Relaxed structures: amorphous Zr61Al27Si12 oxide

A learned potential made each cell by melting and quenching, and DFT then relaxed it at 0 K.

A cell of the glass, with its volume free (Al10O65Si4Zr21), relaxed in r2SCAN+rVV10:
100
Lattice="10.7576 0 0 0 10.7576 0 0 0 10.7576" pbc="T T T"
O 4.185 7.782 0.184
O 0.279 7.612 0.427
O 7.57 5.272 0.644
O 2.339 9.409 0.63
O 5.871 2.574 0.658
Zr 7.689 3.174 0.662
O 10.228 10.438 0.685
O 3.578 0.912 0.769
Zr 5.83 6.48 0.796
Zr 2.243 7.259 0.782
Zr 9.527 6.169 0.912
Zr 1.642 0.492 1.004
Si 8.977 0.61 1.137
O 2.829 3.571 1.211
Zr 4.372 9.709 1.328
O 8.847 8.053 1.434
O 9.387 2.164 1.471
Zr 0.725 3.609 1.578
O 6.091 8.356 1.74
O 1.659 5.668 1.883
O 9.69 4.66 2.302
O 8.114 10.695 2.329
O 4.757 5.877 2.422
O 1.068 1.786 2.464
O 3.312 8.216 2.66
O 7.333 2.979 2.988
Zr 3.114 4.58 3.042
Zr 7.658 8.646 3.031
O 4.821 10.552 3.123
O 7.46 6.395 3.236
O 1.92 10.355 3.258
O 4.58 3.213 3.387
O 1.396 3.96 3.805
Si 2.401 8.886 3.822
O 10.095 0.326 3.987
Al 0.947 0.907 3.974
Si 6.016 3.075 4.032
Zr 8.599 4.713 3.998
Zr 8.415 1.236 4.149
Zr 5.613 6.339 4.194
O 1.162 7.936 4.178
O 7.289 10.149 4.513
O 5.8 8.212 4.568
O 8.928 8.213 4.631
O 9.429 3.001 4.753
O 6.527 4.48 4.813
O 3.84 5.496 4.895
Zr 5.255 10.232 4.945
O 6.209 1.785 5.005
O 10.065 5.522 5.048
O 3.23 9.188 5.237
O 1.362 1.803 5.427
Zr 10.591 7.484 5.617
Zr 0.453 3.745 5.795
Al 8.47 9.558 5.827
O 8.552 0.592 6.096
O 4.37 0.631 6.432
O 3.888 3.303 6.447
Si 3.456 4.908 6.415
O 1.843 5.071 6.43
O 10.118 9.398 6.498
O 7.378 8.796 6.982
Al 2.669 8.978 6.957
Zr 2.627 1.53 7.117
O 7.539 2.84 7.072
O 1.388 7.775 7.086
Zr 5.56 2.185 7.339
O 9.665 6.864 7.373
O 9.899 4.072 7.48
O 4.332 5.712 7.481
O 1.735 10.472 7.452
Al 8.344 1.349 7.604
O 1.314 2.899 7.801
O 4.019 8.77 7.945
Al 0.011 10.257 7.863
Al 8.209 4.162 7.975
O 7.173 5.537 7.954
O 6.826 0.72 8.285
Zr 7.908 7.492 8.313
O 9.927 1.035 8.373
O 3.813 1.802 8.778
O 5.581 3.552 8.794
Al 5.486 5.362 8.753
Zr 0.46 7.099 8.831
Zr 10.64 2.991 9.187
O 0.012 9.079 9.172
O 6.038 7.148 9.39
Al 4.789 8.439 9.39
O 8.527 3.299 9.523
O 2.123 6.515 9.683
O 8.162 9.188 9.71
Al 7.006 10.516 9.741
O 9.247 6.841 9.789
O 5.449 9.888 10.224
Zr 4.188 2.893 10.52
O 4.793 5.106 10.47
O 1.002 2.092 10.625
O 10.685 4.568 10.616
O 7.862 0.924 10.749
Al 9.703 8.847 10.675

A cell of the glass, with its volume free (Al10O67Si4Zr22), relaxed in r2SCAN+rVV10:
103
Lattice="10.9843 0 0 0 10.9843 0 0 0 10.9843" pbc="T T T"
Zr 5.993 2.655 0.198
O 10.726 8.642 0.387
O 8.095 3.715 0.478
Al 1.033 1.742 0.611
Zr 6.598 10.452 0.593
O 8.394 7.263 0.677
O 6.012 8.317 0.7
O 10.297 1.772 0.804
O 1.618 0.097 1.045
O 2.926 5.508 1.07
O 7.273 1.335 1.183
Zr 9.197 5.435 1.264
O 0.189 5.959 1.314
O 1.848 3.091 1.508
O 2.059 8.44 1.516
Al 3.54 3.878 1.564
Zr 4.073 8.734 1.801
O 5.303 3.632 1.925
Zr 8.921 2.21 2.059
O 5.411 10.28 2.228
Zr 7.129 7.592 2.317
O 7.362 5.536 2.401
Zr 0.203 7.972 2.385
O 10.042 3.956 2.519
O 8.043 9.433 2.561
Zr 1.047 4.713 2.671
Al 1.711 10.748 2.827
O 9.422 6.937 2.959
O 5.099 7.471 3.023
Al 6.405 4.27 3.103
O 3.266 10.037 3.235
O 3.153 4.274 3.354
O 1.452 6.705 3.424
O 0.389 9.688 3.398
O 9.073 0.668 3.456
O 7.536 3.052 3.617
O 1.107 1.161 3.723
Si 8.155 10.334 3.945
Al 4.955 10.537 3.998
O 5.526 4.936 4.468
O 7.206 7.365 4.474
O 6.696 10.583 4.508
O 4.501 1.134 4.566
Si 3.935 4.605 4.739
O 0.678 4.662 4.719
Zr 8.953 6.449 4.892
Zr 10.717 0.569 4.951
Zr 5.317 7.259 5.19
O 9.185 9.867 5.169
Al 8 3.008 5.301
O 3.519 6.113 5.287
O 10.638 7.523 5.266
O 4.548 9.12 5.309
Zr 1.503 6.649 5.461
O 9.527 2.152 5.607
O 8.871 4.571 5.582
O 3.71 3.583 5.937
Zr 4.387 1.739 6.348
Zr 10.821 3.714 6.312
O 6.74 2.525 6.404
O 0.952 2.096 6.482
O 1.964 8.303 6.454
Al 3.341 9.362 6.622
O 8.628 7.293 6.722
O 0.243 10.556 6.711
O 3.065 0.105 6.826
Zr 10.158 8.828 6.815
O 0.735 5.597 7.077
O 5.832 6.911 7.11
O 5.607 0.684 7.742
Al 7.421 6.538 7.734
Al 6.939 1.758 7.958
Zr 1.352 0.88 8.092
O 4.274 9.008 8.094
O 7.843 4.922 8.155
O 8.913 9.687 8.25
O 3.371 1.979 8.386
O 10.472 3.808 8.367
O 8.553 1.373 8.647
O 10.549 7.693 8.655
Zr 0.375 5.798 9.02
Zr 4.327 10.878 9.135
O 7.381 7.446 9.237
O 2.297 10.438 9.187
Si 9.221 10.979 9.221
O 6.678 2.874 9.315
O 10.814 0.099 9.37
Zr 8.69 3.768 9.389
O 2.223 4.772 9.542
Zr 5.404 7.997 9.455
Al 2.83 3.091 9.621
O 6.124 9.905 9.661
O 1.413 2.115 9.915
O 4.381 6.366 10.029
O 1.789 7.118 10.058
Zr 9.118 8.269 10.078
O 9.684 5.465 10.175
Si 2.902 5.983 10.504
O 8.576 10.297 10.602
Zr 1.598 9.305 10.716
O 5.141 0.854 10.828
O 3.787 9.194 10.752
O 4.019 3.288 10.871

A cell of the glass, with its volume free (Al8O64Si5Zr21), relaxed in r2SCAN+rVV10:
98
Lattice="10.5642 0 0 0 10.5642 0 0 0 10.5642" pbc="T T T"
O 3.594 8.744 0.008
Zr 8.93 6.033 0.053
O 9.234 1.943 0.312
O 6.508 0.263 0.461
O 1.489 9.995 0.683
O 2.115 2.561 0.76
O 8.185 4.29 0.801
Zr 6.125 4.541 1.022
O 0.058 5.539 0.967
Zr 7.744 9.224 1.013
O 5.408 6.484 1.19
Zr 4.663 10.342 1.383
O 8.235 7.344 1.465
O 4.282 3.613 1.762
O 0.209 3.262 1.949
O 5.979 8.874 2.084
O 6.74 2.725 2.208
Zr 8.742 2.877 2.226
Si 1.311 9.397 2.199
O 0.545 8.005 2.304
O 8.519 0.026 2.397
O 2.206 5.482 2.546
Zr 2.157 3.419 2.694
Al 5.907 7.054 2.784
O 2.853 9.6 2.786
O 4.559 1.03 2.885
Zr 0.108 6.001 3.022
O 0.505 10.554 3.019
O 6.305 5.229 3.092
O 8.977 4.673 3.242
Si 9.58 0.261 3.597
O 4.284 7.314 3.552
Zr 5.361 2.954 3.656
O 9.59 1.891 3.964
O 2.229 1.999 4.189
O 0.884 4.335 4.256
O 3.723 4.097 4.415
Zr 2.947 6.034 4.363
Zr 3.014 0.218 4.524
O 6.625 7.332 4.486
O 9.387 6.834 4.573
O 1.348 7.128 4.596
Zr 7.776 5.432 4.766
O 9.28 9.864 4.881
O 6.821 3.469 4.968
Al 5.101 8.035 4.986
Al 10.467 3.165 5.207
O 4.789 9.731 5.233
O 4.683 1.828 5.358
Zr 10.559 8.235 5.539
O 1.386 9.884 5.504
O 7.243 0.911 5.821
O 9.063 3.966 5.846
O 3.976 7.125 5.987
Al 5.601 0.479 6.082
Al 7.937 2.588 6.163
Zr 3.145 3.083 6.26
O 9.538 1.478 6.47
O 1.123 2.787 6.482
Al 8.557 10.462 6.527
O 2.86 0.939 6.669
O 2.362 5.324 6.668
O 7.365 5.747 6.903
O 7.544 9.027 6.879
O 4.596 4.634 7.01
Zr 0.826 0.785 7.107
Si 3.861 6.123 7.274
O 0.143 7.291 7.301
O 10.063 9.718 7.414
O 7.023 2.799 7.703
O 5.256 0.309 7.812
O 5.312 6.766 8.001
Zr 7.25 7.513 8.022
O 3.664 2.546 8.257
Zr 6.231 4.537 8.251
Zr 1.174 5.861 8.348
Al 3.61 0.732 8.375
O 3.058 6.714 8.61
O 8.22 0.707 8.687
O 2.258 10.157 8.696
Al 10.186 8.598 8.781
O 0.262 1.495 9.048
O 10.1 4.892 9.134
O 8.916 7.502 9.164
Zr 6.373 1.278 9.258
O 1.98 4.263 9.463
O 1.076 7.985 9.598
Si 9.486 0.822 9.723
O 7.038 5.722 9.684
O 6.412 8.394 9.783
O 4.617 5.013 9.901
O 5.942 3.065 10.016
Zr 4.796 7.145 9.997
Si 2.116 9.18 10.004
O 4.199 0.962 10.156
Zr 3.654 3.207 10.216
O 9.555 9.808 10.181
Zr 0.366 3.453 10.477

A cell of the glass, with its volume free (Al10O65Si4Zr21), relaxed in r2SCAN+rVV10:
100
Lattice="10.7158 0 0 0 10.7158 0 0 0 10.7158" pbc="T T T"
O 1.303 2.37 0.363
O 3.812 5.397 0.831
O 0.285 5.082 0.94
Al 0.003 1.33 1.013
O 10.208 8.447 1.021
Al 2.758 1.457 1.101
O 7.176 2.227 1.187
O 3.666 3.022 1.314
O 9.32 0.286 1.445
O 8.16 4.761 1.412
Al 1.097 8.023 1.414
O 7.248 7.512 1.601
O 4.365 7.631 2.07
Zr 8.608 9.051 2.123
O 7.101 10.536 2.178
O 3.811 0.463 2.254
O 1.356 1.052 2.357
O 10.041 2.513 2.446
Si 0.546 5.274 2.523
O 2.049 9.047 2.458
O 1.418 6.692 2.584
O 5.794 5.316 2.679
Zr 4.086 4.465 2.838
Zr 8.243 1.69 2.921
Al 6.029 7.149 2.93
O 1.575 4.101 3.09
Al 8.162 5.222 3.084
Al 2.921 7.565 3.236
Zr 5.405 10.661 3.279
O 9.911 5.478 3.377
Al 0.72 2.572 3.565
O 9.35 8.395 3.769
Zr 2.228 10.525 3.883
O 3.474 6.014 4.019
O 5.749 8.71 4.033
O 6.404 1.524 4.128
O 8.032 3.674 4.122
O 7.403 6.527 4.072
O 9.222 0.588 4.295
O 1.795 1.684 4.722
O 4.497 3.649 4.664
O 2.764 8.435 4.791
O 4.061 10.677 4.85
O 10.557 3.186 5.131
O 0.615 9.862 5.21
Si 9.073 3.741 5.436
Zr 8.632 7.521 5.444
Si 9.84 10.542 5.592
Zr 6.112 2.836 5.72
Zr 3.856 5.323 5.887
Zr 4.597 9.003 5.992
O 9.016 5.169 6.142
O 8.785 9.448 6.142
O 4.929 7.007 6.361
O 8.171 2.749 6.454
O 10.34 7.226 6.549
Zr 1.406 8.235 6.467
O 10.271 0.94 6.728
Zr 1.479 2.316 6.662
O 2.314 6.437 6.773
O 5.634 4.573 6.891
O 2.661 3.998 6.991
O 5.292 1.746 7.052
O 7.628 6.967 7.289
O 3 9.208 7.275
O 5.739 9.548 7.472
O 2.534 1.064 7.7
Zr 9.497 5.999 8.062
Zr 5.946 6.241 8.062
Zr 9.168 2.006 8.217
O 0.285 2.847 8.199
Al 2.348 5.351 8.281
O 0.662 9.074 8.272
O 0.646 5.536 8.735
O 3.907 6.162 8.896
O 8.99 0.158 9.042
Zr 5.06 1.766 9.017
O 9.039 4.224 9.044
Zr 2.273 10.306 9.029
O 7.197 2.168 9.178
Al 5.472 9.397 9.154
O 9.105 7.302 9.561
O 2.505 4.092 9.658
O 5.91 7.825 9.745
O 6.978 5.704 9.807
O 3.83 9.226 9.768
Zr 9.999 9.242 9.758
O 5.907 0.155 9.946
O 5.133 3.597 9.953
O 3.435 1.124 10.147
Zr 0.357 3.845 10.106
O 9.516 2.271 10.468
Al 7.511 7.4 10.502
O 0.751 10.575 10.471
Zr 7.57 3.878 10.555
O 7.997 9.231 10.647
Zr 7.746 0.634 10.693
Si 3.737 4.025 10.698
Zr 3.875 7.337 10.696
O 1.971 7.642 10.691

A cell of the glass, with its volume free (Al10O67Si4Zr22), relaxed in r2SCAN+rVV10:
103
Lattice="10.7689 0 0 0 10.7689 0 0 0 10.7689" pbc="T T T"
Si 7.33 6.867 0.013
O 2.139 10.662 0.103
O 8.713 2.422 0.161
O 5.722 7.006 0.248
O 1.58 4.743 0.276
O 1.281 7.92 0.331
O 8.15 10.699 0.313
O 8.181 8.175 0.499
O 7.913 5.511 0.674
O 3.292 2.778 0.825
O 5.443 4.215 0.794
O 0.681 1.807 1.022
Zr 7.163 3.423 1.218
Al 4.301 7.626 1.184
O 10.47 9.754 1.239
Zr 9.598 0.881 1.263
Al 1.555 9.446 1.289
O 3.4 6.059 1.558
O 9.702 4.249 1.793
O 3.302 8.969 1.753
Zr 0.71 5.461 1.888
O 10.005 6.88 1.927
Al 9.327 8.494 1.868
O 5.842 2.053 2.051
Al 4.208 2.647 2.377
Al 8.678 5.705 2.484
O 8.358 1.77 2.631
Al 1.461 2.067 2.63
O 5.105 7.497 2.82
O 7.667 7.061 2.984
O 3.059 1.408 3.057
O 1.096 3.734 3.091
O 7.443 4.321 3.066
O 5.495 10.237 3.078
O 1.458 9.884 3.157
O 10.759 1.372 3.449
O 4.409 4.079 3.438
O 9.11 9.429 3.435
O 1.55 6.37 3.5
Zr 6.677 0.885 3.553
Zr 9.647 3.251 3.648
Zr 3.574 9.958 3.572
Zr 3.632 6.032 3.67
Si 6.343 7.286 3.864
O 9.704 5.336 4.02
O 3.384 8.11 4.625
Zr 0.043 10.352 4.557
O 5.645 6.012 4.656
O 5.522 2.009 4.755
Zr 6.189 4.033 4.853
O 6.735 8.355 5
Al 8.207 9.23 5.012
O 7.745 0.185 5.202
O 8.125 2.986 5.153
Zr 0.69 5.54 5.235
O 2.742 5.166 5.352
O 10.569 3.591 5.528
O 3.874 10.585 5.608
O 9.649 9.204 6.003
O 1.38 9.896 6.003
O 10.335 0.964 6.237
Al 8.857 4.269 6.293
O 1.144 7.198 6.383
Zr 4.332 1.612 6.48
O 2.544 2.459 6.487
Zr 2.963 8.618 6.478
O 4.806 3.824 6.604
O 7.154 4.779 6.621
O 9.634 5.842 6.591
Zr 8.117 1.232 6.951
Zr 0.665 2.512 7.19
Zr 3.233 4.911 7.309
O 3.855 6.842 7.267
O 6.439 2.219 7.376
O 1.107 4.626 7.416
O 9.163 3.064 7.62
O 4.687 9.017 7.66
Zr 0.099 10.11 7.693
O 6.913 10.432 7.813
Al 6.182 3.984 7.925
Zr 10.607 6.864 7.941
O 4.431 0.756 8.386
O 1.275 0.854 8.376
O 9.201 0.307 8.506
O 1.714 8.782 8.474
Si 5.407 10.248 8.455
O 9.779 8.561 8.701
Zr 5.234 7.322 8.82
O 4.92 5.184 8.856
O 1.788 6.334 9.002
O 2.812 3.699 9.096
O 7.312 7.129 9.136
O 0.353 2.97 9.325
Al 1.123 4.629 9.336
O 7.16 3.891 9.401
O 10.21 5.471 9.415
Zr 8.06 9.562 9.515
Zr 9.103 3.775 9.555
Si 2.073 7.782 9.727
O 5.887 9.41 9.774
O 3.658 7.688 10.114
Zr 1.995 1.675 10.207
Zr 3.764 4.654 10.751

A cell of the glass, with its volume free (Al10O67Si4Zr22), relaxed in r2SCAN+rVV10:
103
Lattice="10.7575 0 0 0 10.7575 0 0 0 10.7575" pbc="T T T"
O 9.425 6.18 0.206
Zr 4.819 1.978 0.362
Zr 1.53 2.865 0.396
Zr 8.42 2.011 0.589
O 5.238 9.111 0.562
O 9.047 0.072 0.696
Al 2.518 6.143 0.684
O 3.688 0.465 0.885
O 8.282 4.217 0.864
Si 6.584 8.391 1.055
O 6.519 6.818 1.263
O 0.977 6.718 1.357
Al 0.631 8.424 1.37
O 6.506 1.923 1.522
O 3.555 3.086 1.477
O 2.146 9.287 1.533
O 0.508 3.924 1.759
Al 7.09 5.332 1.915
O 1.31 1.5 1.99
Zr 10.118 5.542 2.037
O 3.525 5.847 2.129
O 5.851 4.222 2.4
O 7.189 9.267 2.36
O 9.196 1.737 2.635
O 10.37 8.984 2.723
Zr 2.604 0.108 2.753
Zr 8.906 10.397 2.794
Al 4.037 4.231 2.909
O 8.331 5.793 3.051
Al 6.305 2.511 3.227
O 4.814 8.292 3.422
Al 3.883 6.881 3.547
Zr 0.822 2.873 3.585
O 4.375 0.368 3.725
O 0.017 6.376 3.663
O 7.088 0.888 3.879
O 2.292 4.141 3.949
O 4.736 2.894 4.091
O 9.856 3.879 4.057
Zr 5.879 9.762 4.117
O 1.634 9.81 4.309
O 2.146 1.477 4.401
O 7.252 3.366 4.511
O 4.458 5.47 4.495
O 2.498 7.111 4.61
Zr 0.634 8.027 4.747
O 9.575 0.084 4.773
Zr 8.757 2.066 4.869
Zr 9.246 5.653 5.03
O 9.369 7.723 5.213
O 7.275 9.343 5.358
Zr 4.057 1.453 5.495
O 0.005 2.241 5.624
Zr 5.78 4.316 5.644
Zr 2.457 5.304 5.709
O 7.357 5.733 5.705
Zr 0.856 0.362 5.814
O 0.604 6.156 6.048
O 4.711 10.201 6.143
O 0.198 9.301 6.439
O 5.716 2.068 6.471
Zr 8.806 9.13 6.512
O 3.835 3.846 6.571
O 2.595 0.921 6.815
O 9.562 4.612 6.904
O 8.487 1.963 6.997
O 5.595 6.722 7.159
O 6.594 4.288 7.545
Al 7.206 6.069 7.507
O 3.012 6.249 7.484
O 1.399 4.164 7.562
O 8.167 7.625 7.646
Al 0.208 5.532 7.732
Si 4.931 9.892 7.73
Zr 10.157 2.879 7.894
O 0.398 1.005 7.998
O 6.501 9.988 8.046
Zr 6.714 2.427 8.184
Si 4.367 6.855 8.168
O 4.252 8.506 8.403
Al 2.424 0.839 8.543
O 0.022 7.041 8.529
Zr 3.343 4.235 8.663
O 9.056 9.898 8.682
O 4.146 0.15 8.785
O 7.934 5.796 9.163
O 10.349 4.472 9.337
O 4.562 5.727 9.324
O 5.049 2.965 9.364
O 8.35 3.19 9.426
O 2.566 2.336 9.452
Zr 9.235 7.611 9.482
Al 7.447 10.142 9.492
O 1.782 10.396 9.671
Zr 10.557 10.689 9.833
O 7.064 1.055 9.92
Si 8.844 4.77 10.051
O 10.497 1.961 10.39
O 2.266 4.688 10.454
O 2.915 7.496 10.454
O 7.568 8.715 10.519
Zr 3.43 9.331 10.516
O 10.547 8.829 10.66
